Relaxed point defects in Sc2O3 (R-3c)

Each is one defect in a periodic cell, named by the atoms that it adds and removes. Nearby atoms may have rearranged, and its site needn't be the most stable one. Unless it was free, the lattice is the bulk crystal's, which may come from another functional.

P in place of one O atom (O113PSc76, charge +1), loosely relaxed in r2SCAN:
190
Lattice="0 0 -14.2216 7.999 10.7758 4.7405 13.3316 -1.5394 -4.7405" pbc="T T T"
O 14.41 0.111 -17.877
Sc 13.095 -1.204 -17.055
Sc 10.532 0.024 -16.244
O 7.184 -0.151 -15.4
O 12.46 -0.141 -15.434
O 9.835 1.719 -15.393
O 15.202 1.712 -15.443
O 12.258 3.056 -15.401
O 15.201 4.457 -15.411
Sc 13.342 1.506 -14.559
Sc 7.974 1.545 -14.523
Sc 15.989 6.149 -14.541
Sc 10.676 3.07 -13.891
Sc 16.007 3.066 -13.913
Sc 18.633 7.674 -13.908
O 3.625 0.28 -13.215
O 14.154 0.076 -13.13
O 14.134 2.891 -13.053
O 3.457 3.019 -13.137
O 16.815 4.769 -13.051
O 19.27 9.4 -13.052
O 8.793 0.164 -13.034
O 11.75 1.516 -13.05
O 6.411 1.561 -13.025
O 8.805 2.928 -13.029
O 11.445 4.767 -13.011
O 14.405 6.137 -13.033
O 16.776 7.526 -13.037
Sc 5.368 -0.001 -12.158
Sc 10.666 -0.009 -12.177
Sc 8.005 4.612 -12.171
Sc 13.328 4.595 -12.181
Sc 15.968 9.222 -12.177
Sc 2.79 1.716 -11.691
Sc 13.334 1.518 -11.557
Sc 5.318 6.15 -11.551
Sc 8.016 1.552 -11.521
Sc 15.989 6.141 -11.54
Sc 10.663 6.175 -11.502
O 6.953 0.024 -10.651
O 12.266 -0.011 -10.678
O 4.55 1.385 -10.679
O 9.883 1.386 -10.672
O 15.206 1.36 -10.709
O 12.541 3.212 -10.678
O 4.26 4.602 -10.688
O 14.919 4.604 -10.688
O 7.188 5.997 -10.665
O 12.537 5.99 -10.668
O 17.855 5.986 -10.678
O 15.195 7.846 -10.673
O 12.27 9.225 -10.676
O 17.538 9.241 -10.656
O 7.224 3.257 -10.65
O 9.588 4.641 -10.642
O 9.858 7.892 -10.596
Sc 5.352 3.087 -9.804
Sc 10.673 3.083 -9.811
Sc 15.997 3.069 -9.837
Sc 7.957 7.627 -9.847
Sc 13.347 7.677 -9.809
Sc 18.599 7.692 -9.797
Sc 5.361 0.007 -9.15
Sc 10.662 0.002 -9.165
Sc 13.331 4.611 -9.17
Sc 15.981 9.248 -9.154
Sc 10.789 9.301 -9.175
Sc 8.02 4.623 -9.134
O 3.477 -0.238 -8.296
O 8.799 -0.153 -8.293
O 14.131 -0.161 -8.303
O 6.138 1.711 -8.301
O 11.457 1.702 -8.311
O 3.738 3.054 -8.316
O 9.071 3.085 -8.298
O 14.409 3.075 -8.333
O 6.138 4.476 -8.3
O 11.459 4.475 -8.303
O 16.789 4.463 -8.325
O 14.137 6.305 -8.31
O 8.801 6.415 -8.292
O 11.744 7.715 -8.282
O 17.047 7.707 -8.284
O 6.487 7.758 -8.279
O 14.123 9.074 -8.3
O 19.442 9.063 -8.297
O 9.065 9.427 -7.842
Sc 2.665 1.497 -7.464
Sc 13.335 1.547 -7.473
Sc 7.999 1.543 -7.43
Sc 5.354 6.177 -7.434
Sc 10.665 6.174 -7.407
Sc 16.01 6.155 -7.443
Sc 13.321 -1.526 -6.797
Sc 5.316 3.073 -6.8
Sc 10.668 3.078 -6.806
Sc 16.007 3.097 -6.825
Sc 13.37 7.673 -6.804
Sc 18.663 7.698 -6.787
Sc 7.999 7.747 -6.686
P 9.729 10.264 -6.461
O 14.909 1.575 -5.992
O 12.544 2.955 -5.964
O 1.858 0.151 -5.924
O 7.195 0.161 -5.93
O 12.51 0.165 -5.927
O 4.256 1.514 -5.95
O 9.581 1.552 -5.928
O 7.184 2.924 -5.933
O 9.855 4.738 -5.926
O 4.544 4.782 -5.949
O 15.209 4.785 -5.94
O 6.935 6.177 -5.922
O 12.262 6.177 -5.899
O 17.598 6.154 -5.934
O 15.227 7.537 -5.93
O 12.668 9.331 -5.854
O 7.059 9.407 -5.95
O 17.867 9.398 -5.922
O 9.872 7.417 -5.843
Sc 5.328 -0.011 -5.063
Sc 10.628 0.008 -5.076
Sc 7.975 4.608 -5.064
Sc 13.354 4.645 -5.071
Sc 16 9.241 -5.059
Sc 21.317 9.228 -5.061
Sc 10.908 8.935 -4.849
Sc 13.312 1.62 -4.485
Sc 7.958 10.651 -4.451
Sc 2.664 1.538 -4.442
Sc 7.974 1.552 -4.425
Sc 10.634 6.019 -4.38
Sc 5.329 6.159 -4.424
Sc 16.004 6.176 -4.433
O 3.718 -0.002 -3.554
O 6.112 1.378 -3.572
O 3.463 3.243 -3.593
O 8.8 3.233 -3.556
O 14.138 3.265 -3.577
O 11.758 4.542 -3.554
O 6.406 4.622 -3.569
O 17.081 4.646 -3.562
O 6.124 7.851 -3.552
O 16.802 7.859 -3.554
O 19.733 9.235 -3.551
O 9.017 0.027 -3.543
O 11.478 1.341 -3.543
O 8.776 5.968 -3.536
O 14.143 5.993 -3.544
O 9.091 9.185 -3.504
O 14.406 9.232 -3.529
O 11.455 7.657 -3.382
Sc 10.663 3.046 -2.68
Sc 5.325 3.088 -2.723
Sc 15.984 3.148 -2.714
Sc 7.988 7.67 -2.667
Sc 18.658 7.701 -2.688
Sc 13.368 7.67 -2.635
Sc 5.329 0.018 -2.053
Sc 8.004 4.605 -2.044
Sc 13.319 4.597 -2.04
Sc 10.637 9.208 -1.958
Sc 15.995 9.243 -2.048
O 1.853 -0.159 -1.166
O 4.533 1.74 -1.249
O 6.924 3.072 -1.196
O 4.548 4.485 -1.22
O 9.881 4.457 -1.182
O 7.209 6.299 -1.167
O 17.876 6.306 -1.178
O 14.932 7.703 -1.161
O 7.193 9.067 -1.174
O 12.526 9.056 -1.153
O 17.862 9.07 -1.198
O 12.561 6.279 -1.129
O 9.579 7.676 -1.136
Sc 2.659 1.583 -0.418
Sc 10.67 6.141 -0.296
Sc 5.337 6.163 -0.332
Sc 5.347 3.092 0.284
Sc 7.996 7.689 0.338
Sc 13.324 7.685 0.353
O 6.135 4.778 1.178
O 9.071 6.167 1.224
O 6.134 7.542 1.205
O 11.453 7.538 1.214
O 8.788 9.393 1.196
O 14.111 9.395 1.195
Sc 10.651 9.243 2.054
O 6.956 9.262 3.612

P in place of one O atom (O113PSc76, atomic moments summing to 0.6 μB), relaxed in r2SCAN:
190
Lattice="0 0 -14.2216 7.999 10.7758 4.7405 13.3316 -1.5394 -4.7405" pbc="T T T"
O 14.419 0.066 -17.871
Sc 13.244 -1.409 -17.002
Sc 10.609 -0.007 -16.266
O 15.203 1.771 -15.46
O 7.19 -0.156 -15.405
O 12.45 -0.168 -15.414
O 9.852 1.696 -15.404
O 12.268 3.038 -15.401
O 15.202 4.483 -15.416
Sc 13.354 1.462 -14.572
Sc 7.992 1.534 -14.537
Sc 15.999 6.158 -14.537
Sc 10.685 3.057 -13.898
Sc 15.999 3.068 -13.919
Sc 18.647 7.686 -13.906
O 14.119 0.088 -13.055
O 3.554 0.267 -13.133
O 14.135 2.888 -13.052
O 19.373 9.402 -13.052
O 8.781 0.161 -13.036
O 11.747 1.514 -13.043
O 6.405 1.554 -13.047
O 8.804 2.925 -13.037
O 11.456 4.758 -13.021
O 16.804 4.766 -13.047
O 14.406 6.136 -13.03
O 16.784 7.531 -13.033
Sc 5.358 -0.005 -12.17
Sc 10.643 0.01 -12.162
Sc 8.013 4.621 -12.165
Sc 13.332 4.588 -12.181
Sc 15.979 9.231 -12.177
Sc 2.892 1.846 -11.715
Sc 13.338 1.515 -11.552
Sc 7.996 1.558 -11.531
Sc 15.981 6.146 -11.537
Sc 5.361 6.168 -11.529
Sc 10.668 6.169 -11.51
P 1.811 0.003 -10.664
O 6.954 0.011 -10.667
O 12.255 -0.011 -10.671
O 4.639 1.441 -10.713
O 9.865 1.388 -10.667
O 15.211 1.359 -10.699
O 12.54 3.216 -10.674
O 7.229 3.262 -10.658
O 4.269 4.612 -10.7
O 9.601 4.63 -10.652
O 14.921 4.603 -10.682
O 7.218 6.022 -10.654
O 12.541 5.994 -10.668
O 17.845 5.983 -10.667
O 15.179 7.848 -10.673
O 12.254 9.25 -10.659
O 17.553 9.228 -10.669
O 9.881 7.875 -10.634
Sc 5.372 3.115 -9.79
Sc 10.67 3.082 -9.806
Sc 15.997 3.066 -9.829
Sc 8.011 7.724 -9.778
Sc 13.314 7.701 -9.807
Sc 18.607 7.681 -9.808
Sc 5.356 0.019 -9.16
Sc 10.659 0.002 -9.158
Sc 13.333 4.615 -9.172
Sc 15.985 9.237 -9.164
Sc 8.021 4.648 -9.146
Sc 10.674 9.297 -9.126
O 14.125 -0.157 -8.306
O 8.794 -0.148 -8.294
O 6.141 1.713 -8.298
O 11.458 1.703 -8.308
O 3.733 3.049 -8.319
O 9.075 3.091 -8.296
O 14.411 3.08 -8.323
O 6.142 4.473 -8.291
O 11.466 4.472 -8.295
O 16.79 4.46 -8.319
O 14.125 6.309 -8.303
O 8.807 6.351 -8.278
O 6.414 7.717 -8.287
O 11.728 7.726 -8.276
O 17.039 7.688 -8.299
O 8.789 9.147 -8.274
O 14.126 9.072 -8.302
O 19.368 9.069 -8.28
O 3.555 -0.264 -8.197
Sc 2.673 1.48 -7.464
Sc 13.336 1.55 -7.46
Sc 8.002 1.553 -7.433
Sc 16 6.148 -7.447
Sc 5.347 6.17 -7.43
Sc 10.667 6.17 -7.41
Sc 13.319 -1.529 -6.794
Sc 5.317 3.069 -6.795
Sc 10.67 3.075 -6.8
Sc 16.014 3.091 -6.814
Sc 13.362 7.678 -6.806
Sc 18.649 7.7 -6.784
Sc 8.016 7.766 -6.756
O 14.911 1.567 -5.987
O 12.542 2.947 -5.952
O 1.858 0.148 -5.917
O 7.193 0.165 -5.933
O 12.516 0.171 -5.94
O 4.256 1.525 -5.936
O 9.585 1.546 -5.932
O 7.188 2.925 -5.931
O 9.868 4.749 -5.917
O 4.542 4.771 -5.935
O 15.207 4.78 -5.934
O 6.934 6.185 -5.925
O 12.26 6.183 -5.889
O 17.589 6.158 -5.937
O 9.867 7.469 -5.869
O 15.219 7.541 -5.935
O 12.636 9.349 -5.88
O 7.117 9.398 -5.915
O 17.859 9.4 -5.912
Sc 5.328 -0.012 -5.063
Sc 10.649 0.005 -5.069
Sc 7.975 4.62 -5.076
Sc 13.351 4.632 -5.066
Sc 15.993 9.246 -5.058
Sc 21.316 9.23 -5.055
Sc 10.891 8.935 -4.874
Sc 13.324 1.578 -4.456
Sc 2.662 1.535 -4.439
Sc 7.987 1.545 -4.427
Sc 10.642 6.026 -4.38
Sc 5.334 6.16 -4.424
Sc 15.999 6.191 -4.438
Sc 7.906 10.645 -4.329
O 3.727 0 -3.556
O 9.036 0.008 -3.562
O 6.121 1.377 -3.573
O 11.464 1.363 -3.563
O 3.461 3.238 -3.581
O 8.802 3.232 -3.56
O 14.13 3.263 -3.578
O 6.411 4.62 -3.576
O 17.097 4.684 -3.564
O 16.796 7.867 -3.556
O 19.731 9.24 -3.553
O 11.754 4.555 -3.545
O 8.782 5.968 -3.54
O 14.143 5.993 -3.543
O 6.125 7.857 -3.548
O 9.087 9.171 -3.462
O 14.403 9.236 -3.54
O 11.457 7.673 -3.384
Sc 10.661 3.038 -2.679
Sc 5.33 3.083 -2.729
Sc 15.988 3.216 -2.729
Sc 7.989 7.66 -2.658
Sc 18.66 7.701 -2.688
Sc 13.369 7.675 -2.637
Sc 5.326 0.011 -2.051
Sc 8.009 4.602 -2.05
Sc 13.312 4.593 -2.033
Sc 10.65 9.203 -1.955
Sc 15.996 9.249 -2.049
O 1.861 -0.148 -1.193
O 4.537 1.733 -1.236
O 6.934 3.066 -1.208
O 9.882 4.45 -1.184
O 4.573 4.5 -1.239
O 7.213 6.297 -1.166
O 17.868 6.315 -1.183
O 14.936 7.707 -1.163
O 7.186 9.071 -1.175
O 17.86 9.078 -1.194
O 12.564 6.277 -1.132
O 9.58 7.666 -1.129
O 12.536 9.042 -1.134
Sc 2.653 1.572 -0.413
Sc 10.675 6.135 -0.298
Sc 5.341 6.177 -0.327
Sc 5.369 3.108 0.267
Sc 8.008 7.692 0.345
Sc 13.328 7.685 0.356
O 3.46 3.104 1.013
O 6.145 4.79 1.179
O 9.082 6.159 1.211
O 6.14 7.549 1.197
O 11.462 7.534 1.21
O 8.794 9.397 1.194
O 14.116 9.396 1.198
Sc 10.662 9.239 2.069
O 6.926 9.251 3.566

Zn in place of one Sc atom (O48Sc31Zn, charge +1), loosely relaxed in r2SCAN:
80
Lattice="-5.3327 -9.2364 0 -10.6653 0 0 -5.3327 -3.0788 -9.4811" pbc="T T T"
Sc -10.673 -9.207 -9.183
Sc -7.987 -4.605 -9.169
Sc -15.981 -9.253 -9.137
Sc -13.237 -4.565 -9.142
O -12.454 -2.861 -8.356
O -14.926 -10.756 -8.279
O -9.546 -10.684 -8.345
O -17.856 -9.366 -8.297
O -12.532 -9.395 -8.3
O -9.836 -7.519 -8.317
O -15.202 -7.417 -8.322
O -12.259 -6.154 -8.292
O -6.824 -6.077 -8.278
O -9.855 -4.783 -8.302
O -7.281 -2.903 -8.333
Zn -5.509 -2.742 -7.661
O -14.809 -4.218 -7.522
Sc -13.346 -7.701 -7.436
Sc -7.979 -7.662 -7.43
Sc -10.631 -3.087 -7.426
Sc -18.651 -10.746 -6.898
Sc -13.321 -10.788 -6.784
Sc -10.66 -6.19 -6.805
Sc -16.025 -6.102 -6.69
O -14.333 -3.432 -6.303
O -11.408 -10.955 -5.959
O -16.832 -10.946 -5.933
O -14.146 -9.105 -5.937
O -8.771 -9.094 -5.948
O -17.063 -7.677 -5.91
O -11.738 -7.721 -5.933
O -14.133 -6.393 -5.899
O -8.805 -6.344 -5.923
O -11.428 -4.49 -5.926
O -9.083 -3.06 -5.903
O -6.23 -4.535 -5.79
Sc -16.015 -9.251 -5.067
Sc -10.643 -9.26 -5.082
Sc -13.248 -4.77 -5.038
Sc -8.074 -4.642 -5.024
Sc -5.439 -3.143 -4.487
Sc -13.343 -7.778 -4.421
Sc -8.002 -7.715 -4.409
Sc -10.687 -3.067 -4.425
O -12.257 -9.289 -3.554
O -6.931 -9.254 -3.556
O -15.212 -7.876 -3.551
O -9.873 -7.883 -3.56
O -12.538 -6.06 -3.556
O -4.269 -4.636 -3.611
O -12.588 -3.258 -3.622
O -4.518 -1.441 -3.622
O -7.275 -6.02 -3.496
O -9.634 -4.584 -3.498
O -7.223 -3.234 -3.517
O -9.884 -1.383 -3.546
Sc -10.663 -6.184 -2.693
Sc -5.365 -6.166 -2.723
Sc -2.687 -1.553 -2.714
Sc -8.031 -1.544 -2.667
Sc -10.666 -9.25 -2.068
Sc -13.399 -4.629 -2.091
Sc -16.018 -9.233 -2.044
Sc -8.012 -4.599 -2.007
O -8.798 -9.405 -1.214
O -11.436 -7.544 -1.186
O -6.143 -7.533 -1.187
O -14.43 -6.155 -1.232
O -9.099 -6.125 -1.153
O -11.531 -4.822 -1.207
O -6.125 -4.757 -1.199
O -3.443 -2.927 -1.191
O -11.715 -1.55 -1.165
O -6.413 -1.532 -1.159
O -14.158 -9.41 -1.13
O -8.831 -2.88 -1.099
Sc -13.34 -7.67 -0.375
Sc -10.749 -3.204 -0.426
Sc -8.011 -7.693 -0.336
Sc -5.309 -3.073 -0.328

Zn in place of one Sc atom (O48Sc31Zn, charge +3), loosely relaxed in r2SCAN:
80
Lattice="-5.3327 -9.2364 0 -10.6653 0 0 -5.3327 -3.0788 -9.4811" pbc="T T T"
Sc -10.754 -9.065 -9.287
Sc -8.064 -4.637 -9.259
Sc -15.977 -9.2 -9.168
Sc -13.35 -4.586 -9.135
O -17.972 -9.383 -8.369
O -7.343 -2.912 -8.359
O -14.935 -10.756 -8.302
O -12.503 -9.405 -8.305
O -15.205 -7.567 -8.271
O -9.871 -7.504 -8.329
O -12.259 -6.15 -8.313
O -6.906 -6.061 -8.273
O -15.134 -4.887 -8.274
O -9.902 -4.757 -8.338
O -12.654 -2.807 -8.261
Zn -5.831 -3.741 -7.7
Sc -8.009 -7.61 -7.474
Sc -10.667 -3.092 -7.462
Sc -13.309 -7.692 -7.445
Sc -13.384 -10.78 -6.888
O -10.071 -11.45 -6.824
Sc -18.443 -10.603 -6.766
Sc -10.664 -6.137 -6.813
Sc -15.952 -6.231 -6.742
O -11.198 -10.915 -6.01
O -8.786 -9.023 -5.983
O -17.056 -7.753 -5.958
O -8.784 -6.299 -5.956
O -11.48 -4.427 -5.963
O -9.065 -3.077 -5.967
O -16.708 -10.904 -5.934
O -14.067 -9.102 -5.931
O -11.71 -7.674 -5.935
O -14.098 -6.344 -5.911
O -6.089 -4.481 -5.857
O -14.433 -2.796 -5.87
Sc -8.003 -4.615 -5.089
Sc -15.922 -9.22 -5.028
Sc -10.567 -9.089 -5.014
Sc -13.265 -4.714 -5.019
Sc -13.293 -7.737 -4.437
Sc -7.928 -7.67 -4.444
Sc -10.643 -3.068 -4.424
Sc -5.36 -3.136 -4.294
O -12.215 -9.27 -3.608
O -6.898 -9.222 -3.572
O -15.156 -7.868 -3.556
O -9.811 -7.828 -3.567
O -12.524 -5.998 -3.572
O -7.174 -5.981 -3.563
O -9.577 -4.606 -3.574
O -4.238 -4.639 -3.564
O -12.562 -3.237 -3.631
O -7.22 -3.19 -3.575
O -4.529 -1.382 -3.565
O -9.866 -1.378 -3.54
Sc -5.308 -6.2 -2.74
Sc -10.636 -6.137 -2.706
Sc -8.011 -1.51 -2.673
Sc -2.644 -1.53 -2.75
Sc -10.623 -9.264 -2.082
Sc -8.016 -4.59 -2.074
Sc -16.005 -9.249 -2.031
Sc -13.342 -4.604 -2.025
O -8.772 -9.385 -1.244
O -11.4 -7.541 -1.23
O -6.089 -7.523 -1.155
O -14.408 -6.178 -1.153
O -9.074 -6.116 -1.182
O -11.474 -4.775 -1.185
O -6.12 -4.743 -1.214
O -8.778 -2.898 -1.189
O -3.499 -2.91 -1.23
O -11.738 -1.554 -1.196
O -6.424 -1.468 -1.171
O -14.152 -9.359 -1.142
Sc -13.191 -7.691 -0.461
Sc -8.001 -7.69 -0.386
Sc -10.643 -3.077 -0.326
Sc -5.37 -3 -0.338

Zn in place of one Sc atom (O48Sc31Zn, atomic moments summing to 0.9 μB), loosely relaxed in r2SCAN:
80
Lattice="-5.3327 -9.2364 0 -10.6653 0 0 -5.3327 -3.0788 -9.4811" pbc="T T T"
Sc -15.994 -9.232 -9.166
Sc -13.33 -4.601 -9.158
Sc -7.987 -4.617 -9.155
Sc -10.656 -9.255 -9.146
O -14.903 -10.783 -8.306
O -9.58 -10.773 -8.309
O -17.857 -9.39 -8.303
O -12.533 -9.392 -8.301
O -15.198 -7.507 -8.306
O -9.866 -7.537 -8.295
O -6.925 -6.156 -8.299
O -12.264 -6.149 -8.296
O -9.86 -4.771 -8.297
O -15.219 -4.747 -8.288
O -12.524 -2.916 -8.305
O -7.172 -2.92 -8.289
Zn -5.318 -3.059 -7.457
Sc -13.335 -7.695 -7.435
Sc -7.993 -7.701 -7.433
Sc -10.661 -3.071 -7.43
Sc -18.699 -10.789 -6.819
Sc -13.29 -10.789 -6.803
Sc -10.66 -6.157 -6.796
Sc -16.02 -6.103 -6.78
O -16.807 -10.933 -5.938
O -11.432 -10.921 -5.926
O -14.123 -9.086 -5.938
O -8.785 -9.079 -5.927
O -17.065 -7.685 -5.929
O -11.736 -7.691 -5.926
O -14.136 -6.319 -5.933
O -8.798 -6.32 -5.924
O -11.457 -4.459 -5.928
O -6.156 -4.468 -5.886
O -14.403 -3.103 -5.93
O -9.067 -3.066 -5.928
Sc -15.999 -9.237 -5.079
Sc -10.639 -9.212 -5.055
Sc -13.323 -4.642 -5.062
Sc -8.009 -4.615 -5.056
Sc -5.337 -3.095 -4.464
Sc -13.336 -7.708 -4.425
Sc -7.983 -7.69 -4.421
Sc -10.669 -3.068 -4.428
O -12.253 -9.242 -3.566
O -6.923 -9.238 -3.56
O -15.202 -7.855 -3.562
O -9.857 -7.854 -3.553
O -12.535 -6.006 -3.56
O -9.6 -4.605 -3.552
O -4.254 -4.62 -3.557
O -12.543 -3.237 -3.567
O -7.202 -3.232 -3.553
O -9.867 -1.376 -3.561
O -4.538 -1.382 -3.558
O -7.211 -5.998 -3.541
Sc -10.661 -6.155 -2.699
Sc -5.331 -6.15 -2.694
Sc -7.998 -1.541 -2.694
Sc -2.672 -1.536 -2.697
Sc -15.995 -9.234 -2.052
Sc -13.34 -4.616 -2.052
Sc -10.658 -9.241 -2.044
Sc -7.995 -4.608 -2.046
O -14.121 -9.392 -1.194
O -8.788 -9.391 -1.184
O -11.455 -7.533 -1.187
O -6.125 -7.536 -1.19
O -14.405 -6.153 -1.192
O -9.071 -6.15 -1.185
O -11.461 -4.775 -1.191
O -6.13 -4.775 -1.183
O -8.801 -2.908 -1.18
O -3.46 -2.917 -1.186
O -11.739 -1.538 -1.193
O -6.403 -1.536 -1.183
Sc -13.341 -7.69 -0.323
Sc -7.986 -7.685 -0.337
Sc -10.676 -3.071 -0.334
Sc -5.329 -3.081 -0.321

Zn in place of one Sc atom (O48Sc31Zn, charge +2, atomic moments summing to 0.9 μB), loosely relaxed in r2SCAN:
80
Lattice="-5.3327 -9.2364 0 -10.6653 0 0 -5.3327 -3.0788 -9.4811" pbc="T T T"
Sc -10.764 -9.07 -9.294
Sc -15.974 -9.201 -9.177
Sc -8.033 -4.629 -9.238
Sc -13.362 -4.578 -9.125
O -17.971 -9.376 -8.384
O -14.945 -10.752 -8.323
O -12.509 -9.391 -8.304
O -15.203 -7.56 -8.29
O -9.886 -7.51 -8.33
O -12.263 -6.139 -8.311
O -6.92 -6.104 -8.298
O -15.175 -4.875 -8.291
O -9.885 -4.766 -8.332
O -7.326 -2.914 -8.343
O -12.584 -2.813 -8.291
Zn -5.76 -3.581 -7.59
Sc -8.027 -7.614 -7.475
Sc -10.628 -3.082 -7.459
Sc -13.322 -7.687 -7.444
O -4.288 -2.39 -6.994
Sc -13.333 -10.769 -6.821
Sc -18.412 -10.586 -6.782
Sc -15.972 -6.216 -6.774
Sc -10.677 -6.141 -6.808
O -8.801 -9.036 -5.993
O -17.073 -7.754 -5.969
O -8.792 -6.301 -5.958
O -11.471 -4.436 -5.951
O -9.06 -3.088 -5.955
O -16.679 -10.905 -5.924
O -14.099 -9.069 -5.935
O -11.73 -7.673 -5.937
O -14.113 -6.323 -5.921
O -6.097 -4.508 -5.858
O -11.519 -10.897 -5.835
O -14.278 -2.879 -5.834
Sc -10.631 -9.197 -5.085
Sc -8.013 -4.626 -5.078
Sc -15.934 -9.205 -5.028
Sc -13.267 -4.707 -5.009
Sc -13.302 -7.733 -4.435
Sc -7.98 -7.694 -4.447
Sc -10.639 -3.059 -4.425
Sc -5.401 -3.078 -4.397
O -12.244 -9.236 -3.558
O -6.912 -9.225 -3.575
O -15.173 -7.851 -3.552
O -9.85 -7.841 -3.59
O -12.539 -6.005 -3.558
O -7.198 -6.002 -3.562
O -9.58 -4.608 -3.57
O -4.249 -4.605 -3.571
O -12.534 -3.247 -3.594
O -4.519 -1.381 -3.592
O -7.214 -3.216 -3.544
O -9.861 -1.367 -3.534
Sc -5.319 -6.163 -2.757
Sc -10.644 -6.147 -2.718
Sc -8.004 -1.516 -2.669
Sc -2.647 -1.54 -2.743
Sc -10.62 -9.25 -2.109
Sc -8.02 -4.593 -2.067
Sc -16.013 -9.231 -2.032
Sc -13.347 -4.603 -2.026
O -8.776 -9.388 -1.24
O -11.398 -7.537 -1.237
O -6.102 -7.518 -1.152
O -14.412 -6.181 -1.156
O -9.077 -6.127 -1.188
O -11.474 -4.777 -1.194
O -6.126 -4.738 -1.209
O -8.78 -2.897 -1.183
O -3.491 -2.906 -1.219
O -11.74 -1.545 -1.203
O -6.422 -1.464 -1.174
O -14.165 -9.356 -1.129
Sc -13.184 -7.694 -0.467
Sc -8.016 -7.697 -0.35
Sc -10.654 -3.071 -0.335
Sc -5.363 -2.987 -0.341
